Relaxed structures from a DFT study of a free-standing 1.21 nm diameter [110] nanowire of TiN (Fm-3m); 36 atoms per repeat

They can include metastable forms, forms that only their symmetry keeps from distorting, and reference structures, such as a clean host or a free molecule. Many lattices were held, and may come from another functional.

A wire (18 N and 18 Ti atoms), relaxed in PBEsol:
36
Lattice="2.9943 0 0 0 22.3 0 0 -11.15 19.3124" pbc="T F F"
Ti 0 4.298 4.388
Ti 1.497 6.922 4.407
N 1.497 3.403 5.35
N 0 6.032 5.393
N 1.497 8.547 5.452
Ti 1.497 5.181 6.617
Ti 1.497 10.075 6.636
Ti 0 2.676 6.711
Ti 0 7.7 6.651
N 1.497 1.756 7.766
N 0 4.295 7.843
N 0 9.442 7.804
N 1.497 6.833 7.877
Ti 1.497 8.572 9.014
Ti 0 0.962 9.112
Ti 1.497 3.47 9.066
Ti 0 5.972 9.094
Ti 0 10.968 9.104
N 1.497 0.206 10.073
N 0 2.557 10.261
N 1.497 5.136 10.276
N 0 7.711 10.258
N 1.497 10.359 10.268
Ti 0 4.31 11.446
Ti 1.497 6.833 11.443
Ti 0 9.318 11.406
Ti 1.497 1.393 11.583
N 1.497 8.63 12.626
N 0 1.04 12.739
N 1.497 3.443 12.672
N 0 6.011 12.703
Ti 0 2.715 13.703
Ti 0 7.627 13.823
Ti 1.497 5.153 14.242
N 1.497 6.972 14.857
N 0 4.181 14.96

A wire (18 N and 18 Ti atoms), relaxed in r2SCAN:
36
Lattice="2.9943 0 0 0 22.3 0 0 -11.15 19.3124" pbc="T F F"
Ti 2.994 4.269 4.324
Ti 1.497 6.952 4.347
N 1.497 3.363 5.335
N 2.994 6.045 5.349
N 1.496 8.562 5.437
Ti 1.497 5.173 6.582
Ti 2.994 7.725 6.621
Ti 1.497 10.127 6.591
Ti 0 2.655 6.674
N 1.497 1.723 7.763
N 0 4.282 7.828
N 0 9.483 7.779
N 1.497 6.845 7.863
Ti 1.497 8.61 9.011
Ti 0 0.921 9.11
Ti 1.497 3.459 9.066
Ti 0 5.98 9.083
Ti 0 11.043 9.107
N 1.498 0.164 10.077
N 0 2.532 10.26
N 1.497 5.134 10.279
N 0 7.732 10.265
N 1.497 10.39 10.3
Ti 0 9.364 11.414
Ti 0 4.294 11.468
Ti 1.497 6.837 11.452
Ti 1.498 1.333 11.604
N 1.497 3.423 12.697
N 0 6.019 12.724
N 1.497 8.644 12.655
N 0.001 1.003 12.765
Ti 0 2.686 13.736
Ti 0 7.638 13.86
Ti 1.498 5.148 14.301
N 1.498 6.979 14.896
N 0.001 4.164 14.999
